Relaxed structures: Pm-3n Nb3Pt(100) on Pmc21 AlGaN2(010) [wurtzite (10-10)]

3 cells of Nb3Pt(100) on 5 of AlGaN2(010), with [010] along [001]; the film is strained by +1.5% and −1.4% in the plane and +0.1% along its normal. The learned potential PET-MAD placed the film on the substrate, for up to three pairs of terminations. DFT then relaxed up to 6 Å on each side of the interface, with the rest of the substrate held and the rest of the film rigid, and the same atoms of each slab alone.

The interface (40 Al, 40 Ga, 80 N, 45 Nb and 15 Pt atoms), relaxed in r2SCAN+rVV10:
220
Lattice="0 5.0877 0 -15.7073 0 0 0 0 48" pbc="T T F"
N -12.566 1.965 7.375
N -9.424 1.965 7.375
N -6.283 1.965 7.375
N -3.141 1.965 7.375
N 0 1.965 7.375
Ga -12.566 0.17 7.588
Ga -9.425 0.17 7.588
Ga -6.283 0.17 7.588
Ga -3.142 0.17 7.588
Ga 0 0.17 7.588
Al -14.135 2.531 8.137
Al -10.994 2.531 8.137
Al -7.853 2.531 8.137
Al -4.711 2.531 8.137
Al -1.57 2.531 8.137
N -14.136 4.422 8.244
N -10.995 4.422 8.244
N -7.853 4.422 8.244
N -4.712 4.422 8.244
N -1.57 4.422 8.244
N -14.137 1.895 9.979
N -10.995 1.895 9.979
N -7.854 1.895 9.979
N -4.713 1.895 9.979
N -1.571 1.895 9.979
Al -14.136 0.012 10.063
Al -10.995 0.012 10.063
Al -7.854 0.012 10.063
Al -4.712 0.012 10.063
Al -1.571 0.012 10.063
Ga -12.566 2.53 10.907
Ga -9.425 2.53 10.907
Ga -6.283 2.53 10.907
Ga -3.142 2.53 10.907
Ga -0.001 2.53 10.907
N -12.566 4.499 10.888
N -9.425 4.499 10.888
N -6.283 4.499 10.888
N -3.142 4.499 10.888
N 0 4.499 10.888
Ga -12.566 0.002 12.746
Ga -9.424 0.002 12.746
Ga -6.283 0.002 12.746
Ga -3.142 0.002 12.746
Ga 0 0.002 12.746
N -12.566 1.963 12.775
N -9.424 1.963 12.775
N -6.283 1.963 12.775
N -3.142 1.963 12.775
N 0 1.963 12.775
Al -14.137 2.544 13.647
Al -10.995 2.544 13.647
Al -7.854 2.544 13.647
Al -4.712 2.544 13.647
Al -1.571 2.544 13.647
N -14.137 4.433 13.685
N -10.995 4.433 13.685
N -7.854 4.433 13.685
N -4.712 4.433 13.685
N -1.571 4.433 13.685
Al -14.137 0 15.45
Al -10.995 0 15.45
Al -7.854 0 15.45
Al -4.712 0 15.45
Al -1.571 0 15.45
N -14.137 1.889 15.413
N -10.995 1.889 15.413
N -7.854 1.889 15.413
N -4.712 1.889 15.413
N -1.571 1.889 15.413
N -12.566 4.507 16.322
N -9.424 4.507 16.322
N -6.283 4.507 16.322
N -3.142 4.507 16.322
N 0 4.507 16.322
Ga -12.566 2.546 16.351
Ga -9.424 2.546 16.351
Ga -6.283 2.546 16.351
Ga -3.142 2.546 16.351
Ga 0 2.546 16.351
Ga -12.566 0.002 18.181
Ga -9.424 0.002 18.181
Ga -6.283 0.002 18.181
Ga -3.142 0.002 18.181
Ga 0 0.002 18.181
N -12.566 1.963 18.21
N -9.424 1.963 18.21
N -6.283 1.963 18.21
N -3.142 1.963 18.21
N 0 1.963 18.21
Al -14.137 2.544 19.083
Al -10.995 2.544 19.083
Al -7.854 2.544 19.083
Al -4.712 2.544 19.083
Al -1.571 2.544 19.083
N -14.137 4.433 19.12
N -10.995 4.433 19.12
N -7.854 4.433 19.12
N -4.712 4.433 19.12
N -1.571 4.433 19.12
N -14.137 1.889 20.848
N -10.995 1.889 20.848
N -7.854 1.889 20.848
N -4.712 1.889 20.848
N -1.571 1.889 20.848
Al -14.137 0 20.885
Al -10.995 0 20.885
Al -7.854 0 20.885
Al -4.712 0 20.885
Al -1.571 0 20.885
Ga -12.566 2.546 21.786
Ga -9.424 2.546 21.786
Ga -6.283 2.546 21.786
Ga -3.142 2.546 21.786
Ga 0 2.546 21.786
N -12.566 4.507 21.757
N -9.424 4.507 21.757
N -6.283 4.507 21.757
N -3.142 4.507 21.757
N 0 4.507 21.757
Ga -15.7 0.005 23.606
Ga -12.562 0.007 23.607
Ga -9.424 0.004 23.619
Ga -6.286 0.007 23.608
Ga -3.149 0.005 23.606
N -15.703 1.96 23.635
N -12.56 1.96 23.632
N -6.289 1.96 23.632
N -3.146 1.961 23.636
N -9.424 1.966 23.67
Al -14.128 2.542 24.508
Al -11.015 2.541 24.54
Al -7.833 2.542 24.541
Al -4.721 2.542 24.509
Al -1.571 2.542 24.502
N -14.123 4.43 24.539
N -4.726 4.43 24.541
N -1.571 4.429 24.513
N -10.996 4.434 24.562
N -7.852 4.434 24.563
N -14.126 1.866 26.242
N -4.722 1.866 26.244
Al -11.002 0 26.316
Al -7.846 0 26.316
N -11.051 1.885 26.316
N -7.797 1.885 26.316
N -1.57 1.865 26.256
Al -14.132 5.077 26.3
Al -4.716 5.077 26.302
Al -1.571 5.074 26.268
N -3.126 4.468 27.132
N -0.014 4.468 27.13
Ga -9.425 2.491 27.218
N -9.425 4.507 27.243
Ga -3.133 2.429 27.264
Ga -0.006 2.428 27.265
N -12.563 4.5 27.28
N -6.287 4.501 27.286
Ga -12.635 2.398 27.451
Ga -6.213 2.397 27.455
Nb -0.207 4.627 29.148
Nb -10.67 4.57 29.229
Nb -8.153 4.569 29.224
Nb -2.917 4.626 29.152
Nb -13.25 4.606 29.254
Nb -5.579 4.606 29.257
Pt -14.591 2.056 29.475
Pt -4.244 2.055 29.477
Pt -9.415 2.001 29.588
Nb -12.014 2.044 30.443
Nb -6.819 2.043 30.445
Nb -1.563 2.083 30.351
Pt -12.036 4.595 31.813
Pt -6.793 4.594 31.812
Pt -1.56 4.614 31.778
Nb -9.416 0.746 31.924
Nb -14.673 0.777 31.878
Nb -4.156 0.777 31.879
Nb -14.674 3.339 31.874
Nb -9.414 3.325 31.894
Nb -4.155 3.338 31.874
Nb -1.563 2.064 33.016
Nb -12.039 2.051 33.076
Nb -6.795 2.05 33.077
Pt -14.654 2.051 34.418
Pt -9.418 2.051 34.418
Pt -4.182 2.051 34.418
Nb -13.338 4.595 34.422
Nb -10.722 4.593 34.421
Nb -8.103 4.595 34.422
Nb -5.487 4.593 34.421
Nb -2.867 4.595 34.422
Nb -0.251 4.593 34.421
Nb -12.037 2.054 35.663
Nb -6.802 2.054 35.663
Nb -1.566 2.054 35.663
Nb -14.658 0.783 37.014
Nb -9.422 0.783 37.014
Nb -4.187 0.783 37.014
Nb -14.661 3.328 37.019
Nb -9.426 3.328 37.019
Nb -4.19 3.328 37.019
Pt -12.039 4.598 36.963
Pt -6.803 4.598 36.963
Pt -1.567 4.598 36.963
Nb -12.044 2.053 38.257
Nb -6.808 2.053 38.257
Nb -1.573 2.053 38.257
Nb -13.327 4.597 39.474
Nb -10.749 4.6 39.472
Nb -8.091 4.597 39.474
Nb -5.513 4.6 39.472
Nb -2.855 4.597 39.474
Nb -0.277 4.6 39.472
Pt -14.662 2.053 39.584
Pt -9.426 2.053 39.584
Pt -4.19 2.053 39.584
Nb -12.047 2.053 40.683
Nb -6.811 2.053 40.683
Nb -1.575 2.053 40.683

The strained slab of Pm-3n Nb3Pt(100) alone (45 Nb and 15 Pt atoms), relaxed in r2SCAN+rVV10:
60
Lattice="0 5.0877 0 -15.7073 0 0 0 0 25.6" pbc="T T F"
Nb -13.327 4.57 7.122
Nb -10.727 4.57 7.122
Nb -8.091 4.57 7.122
Nb -5.492 4.57 7.122
Nb -2.856 4.57 7.122
Nb -0.256 4.57 7.122
Pt -14.647 2.026 7.242
Pt -9.411 2.026 7.242
Pt -4.176 2.026 7.242
Nb -12.029 2.026 8.135
Nb -6.793 2.026 8.135
Nb -1.558 2.026 8.135
Nb -14.647 3.311 9.65
Nb -9.411 3.311 9.65
Nb -4.175 3.311 9.65
Pt -12.029 4.569 9.596
Pt -6.793 4.569 9.596
Pt -1.557 4.569 9.596
Nb -14.647 0.739 9.651
Nb -9.411 0.739 9.651
Nb -4.175 0.739 9.651
Nb -12.03 2.025 10.828
Nb -6.794 2.025 10.828
Nb -1.559 2.025 10.828
Pt -14.649 2.025 12.173
Pt -9.414 2.025 12.173
Pt -4.178 2.025 12.173
Nb -13.334 4.569 12.177
Nb -10.718 4.567 12.176
Nb -8.098 4.569 12.177
Nb -5.482 4.567 12.176
Nb -2.863 4.569 12.177
Nb -0.246 4.567 12.176
Nb -12.033 2.028 13.419
Nb -6.798 2.028 13.419
Nb -1.562 2.028 13.419
Pt -12.034 4.572 14.718
Pt -6.798 4.572 14.718
Pt -1.563 4.572 14.718
Nb -14.654 0.758 14.77
Nb -9.418 0.758 14.77
Nb -4.182 0.758 14.77
Nb -14.657 3.302 14.774
Nb -9.421 3.302 14.774
Nb -4.186 3.302 14.774
Nb -12.04 2.027 16.012
Nb -6.804 2.027 16.012
Nb -1.568 2.027 16.012
Nb -13.322 4.571 17.229
Nb -10.744 4.575 17.227
Nb -8.087 4.571 17.229
Nb -5.508 4.575 17.227
Nb -2.851 4.571 17.229
Nb -0.273 4.575 17.227
Pt -14.658 2.027 17.339
Pt -9.422 2.027 17.339
Pt -4.186 2.027 17.339
Nb -12.043 2.027 18.438
Nb -6.807 2.027 18.438
Nb -1.571 2.027 18.438

The interface (40 Al, 40 Ga, 80 N, 45 Nb and 15 Pt atoms), relaxed in r2SCAN+rVV10:
220
Lattice="0 5.0877 0 -15.7073 0 0 0 0 46.08" pbc="T T F"
N -12.566 1.965 6.732
N -9.424 1.965 6.732
N -6.283 1.965 6.732
N -3.141 1.965 6.732
N 0 1.965 6.732
Ga -12.566 0.17 6.945
Ga -9.425 0.17 6.945
Ga -6.283 0.17 6.945
Ga -3.142 0.17 6.945
Ga 0 0.17 6.945
Al -14.135 2.531 7.494
Al -10.994 2.531 7.494
Al -7.853 2.531 7.494
Al -4.711 2.531 7.494
Al -1.57 2.531 7.494
N -14.136 4.422 7.601
N -10.995 4.422 7.601
N -7.853 4.422 7.601
N -4.712 4.422 7.601
N -1.57 4.422 7.601
N -14.137 1.895 9.336
N -10.995 1.895 9.336
N -7.854 1.895 9.336
N -4.713 1.895 9.336
N -1.571 1.895 9.336
Al -14.136 0.012 9.42
Al -10.995 0.012 9.42
Al -7.854 0.012 9.42
Al -4.712 0.012 9.42
Al -1.571 0.012 9.42
N -12.566 4.499 10.245
N -9.425 4.499 10.245
N -6.283 4.499 10.245
N -3.142 4.499 10.245
N 0 4.499 10.245
Ga -12.566 2.53 10.264
Ga -9.425 2.53 10.264
Ga -6.283 2.53 10.264
Ga -3.142 2.53 10.264
Ga -0.001 2.53 10.264
Ga -12.566 0.002 12.103
Ga -9.424 0.002 12.103
Ga -6.283 0.002 12.103
Ga -3.142 0.002 12.103
Ga 0 0.002 12.103
N -12.566 1.963 12.132
N -9.424 1.963 12.132
N -6.283 1.963 12.132
N -3.142 1.963 12.132
N 0 1.963 12.132
Al -14.137 2.544 13.004
Al -10.995 2.544 13.004
Al -7.854 2.544 13.004
Al -4.712 2.544 13.004
Al -1.571 2.544 13.004
N -14.137 4.433 13.042
N -10.995 4.433 13.042
N -7.854 4.433 13.042
N -4.712 4.433 13.042
N -1.571 4.433 13.042
Al -14.137 0 14.807
Al -10.995 0 14.807
Al -7.854 0 14.807
Al -4.712 0 14.807
Al -1.571 0 14.807
N -14.137 1.889 14.769
N -10.995 1.889 14.769
N -7.854 1.889 14.769
N -4.712 1.889 14.769
N -1.571 1.889 14.769
Ga -12.566 2.546 15.708
Ga -9.424 2.546 15.708
Ga -6.283 2.546 15.708
Ga -3.142 2.546 15.708
Ga 0 2.546 15.708
N -12.566 4.507 15.679
N -9.424 4.507 15.679
N -6.283 4.507 15.679
N -3.142 4.507 15.679
N 0 4.507 15.679
Ga -12.566 0.002 17.538
Ga -9.424 0.002 17.538
Ga -6.283 0.002 17.538
Ga -3.142 0.002 17.538
Ga 0 0.002 17.538
N -12.566 1.963 17.567
N -9.424 1.963 17.567
N -6.283 1.963 17.567
N -3.142 1.963 17.567
N 0 1.963 17.567
Al -14.137 2.544 18.439
Al -10.995 2.544 18.439
Al -7.854 2.544 18.439
Al -4.712 2.544 18.439
Al -1.571 2.544 18.439
N -14.137 4.433 18.477
N -10.995 4.433 18.477
N -7.854 4.433 18.477
N -4.712 4.433 18.477
N -1.571 4.433 18.477
Al -14.137 0 20.242
Al -10.995 0 20.242
Al -7.854 0 20.242
Al -4.712 0 20.242
Al -1.571 0 20.242
N -14.137 1.889 20.205
N -10.995 1.889 20.205
N -7.854 1.889 20.205
N -4.712 1.889 20.205
N -1.571 1.889 20.205
Ga -12.566 2.546 21.143
Ga -9.424 2.546 21.143
Ga -6.283 2.546 21.143
Ga -3.142 2.546 21.143
Ga 0 2.546 21.143
N -12.566 4.507 21.114
N -9.424 4.507 21.114
N -6.283 4.507 21.114
N -3.142 4.507 21.114
N 0 4.507 21.114
Ga -9.423 0.007 22.945
Ga -6.261 0.013 22.949
Ga -3.163 0.013 22.949
Ga -0.002 0.007 22.945
Ga -12.565 0.013 23.001
N -12.567 1.98 23.016
N -9.41 1.958 23.01
N -6.276 1.962 23
N -3.149 1.962 23
N -0.014 1.958 23.009
N -7.838 4.399 23.842
N -1.587 4.399 23.842
Al -7.838 2.511 23.902
Al -1.586 2.511 23.902
Al -14.15 2.563 23.899
Al -10.982 2.562 23.899
Al -4.712 2.577 23.884
N -14.177 4.456 23.902
N -10.955 4.454 23.903
N -4.712 4.465 23.908
Al -7.814 5.022 25.548
Al -1.61 5.022 25.548
N -4.712 1.959 25.632
Al -14.255 0.048 25.67
Al -10.876 0.049 25.67
Al -4.712 0.092 25.664
N -7.801 1.845 25.7
N -1.623 1.845 25.7
N -14.176 1.936 25.669
N -10.956 1.937 25.669
N -12.566 4.563 26.294
Ga -12.566 2.644 26.634
N -9.303 4.521 26.642
N -0.121 4.521 26.643
N -6.233 4.559 26.587
N -3.192 4.559 26.586
Ga -6.211 2.596 26.748
Ga -3.213 2.596 26.747
Ga -9.387 2.511 26.753
Ga -0.037 2.51 26.753
Nb -7.596 0.529 27.997
Nb -1.83 0.529 27.997
Nb -12.566 0.267 28.125
Nb -4.713 4.43 28.637
Nb -15.204 4.338 28.93
Nb -9.928 4.338 28.932
Nb -4.713 1.809 29.246
Pt -12.566 2.856 29.211
Pt -7.291 2.998 29.302
Pt -2.137 2.998 29.301
Nb -15.138 1.741 29.402
Nb -9.995 1.741 29.402
Nb -7.309 0.408 30.524
Nb -2.115 0.407 30.525
Nb -12.567 0.289 30.648
Pt -15.21 0.378 31.836
Pt -9.921 0.379 31.834
Pt -4.712 0.416 31.766
Nb -13.885 2.962 31.778
Nb -11.247 2.963 31.777
Nb -8.631 2.991 31.766
Nb -6.007 3.007 31.767
Nb -3.418 3.006 31.768
Nb -0.793 2.991 31.764
Nb -12.566 0.431 33.133
Nb -7.328 0.436 33.11
Nb -2.098 0.436 33.11
Nb -15.188 1.697 34.366
Nb -9.953 1.697 34.366
Nb -4.717 1.697 34.366
Pt -12.565 2.966 34.37
Pt -7.33 2.966 34.37
Pt -2.094 2.966 34.37
Nb -15.182 4.237 34.365
Nb -9.947 4.237 34.365
Nb -4.711 4.237 34.365
Nb -12.566 0.42 35.716
Nb -7.33 0.42 35.716
Nb -2.095 0.42 35.716
Pt -15.18 0.421 36.89
Pt -9.944 0.421 36.89
Pt -4.708 0.421 36.89
Nb -13.873 2.962 36.894
Nb -11.252 2.962 36.899
Nb -8.637 2.962 36.894
Nb -6.016 2.962 36.899
Nb -3.401 2.962 36.894
Nb -0.781 2.962 36.899
Nb -12.557 0.416 38.381
Nb -7.322 0.416 38.381
Nb -2.086 0.416 38.381
Pt -12.592 2.957 39.323
Pt -7.357 2.957 39.323
Pt -2.121 2.957 39.323
Nb -15.195 1.684 39.383
Nb -9.959 1.684 39.383
Nb -4.723 1.684 39.383
Nb -15.204 4.268 39.371
Nb -9.968 4.268 39.371
Nb -4.732 4.268 39.371

The strained slab of Pm-3n Nb3Pt(100) alone (45 Nb and 15 Pt atoms), relaxed in r2SCAN+rVV10:
60
Lattice="0 5.0877 0 -15.7073 0 0 0 0 25.6" pbc="T T F"
Nb -12.569 0.414 7.134
Nb -7.333 0.414 7.134
Nb -2.098 0.424 7.133
Pt -12.569 2.962 8.172
Pt -7.334 2.961 8.172
Pt -2.098 2.968 8.172
Nb -15.187 1.666 8.318
Nb -9.952 1.666 8.318
Nb -4.717 1.665 8.318
Nb -15.188 4.274 8.32
Nb -9.952 4.273 8.32
Nb -4.715 4.273 8.321
Nb -12.568 0.42 9.587
Nb -7.333 0.419 9.587
Nb -2.097 0.425 9.587
Nb -13.884 2.967 10.801
Nb -11.251 2.968 10.8
Nb -8.649 2.967 10.801
Nb -6.016 2.968 10.8
Nb -3.413 2.968 10.801
Nb -0.78 2.969 10.8
Pt -15.186 0.426 10.89
Pt -9.95 0.426 10.89
Pt -4.714 0.425 10.891
Nb -12.569 0.426 12.169
Nb -7.334 0.426 12.169
Nb -2.098 0.425 12.169
Nb -15.19 1.701 13.412
Nb -9.954 1.701 13.412
Nb -4.718 1.701 13.412
Pt -12.567 2.97 13.416
Pt -7.331 2.97 13.416
Pt -2.095 2.97 13.416
Nb -15.184 4.241 13.411
Nb -9.948 4.241 13.411
Nb -4.712 4.241 13.411
Nb -12.568 0.424 14.762
Nb -7.332 0.424 14.762
Nb -2.096 0.424 14.762
Pt -15.181 0.425 15.937
Pt -9.945 0.425 15.937
Pt -4.709 0.425 15.937
Nb -13.874 2.966 15.94
Nb -11.254 2.966 15.945
Nb -8.638 2.966 15.94
Nb -6.018 2.966 15.945
Nb -3.402 2.966 15.94
Nb -0.782 2.966 15.945
Nb -12.559 0.42 17.427
Nb -7.323 0.42 17.427
Nb -2.087 0.42 17.427
Nb -15.196 1.688 18.429
Nb -9.96 1.688 18.429
Nb -4.725 1.688 18.429
Pt -12.594 2.961 18.369
Pt -7.358 2.961 18.369
Pt -2.122 2.961 18.369
Nb -15.205 4.272 18.417
Nb -9.969 4.272 18.417
Nb -4.734 4.272 18.417
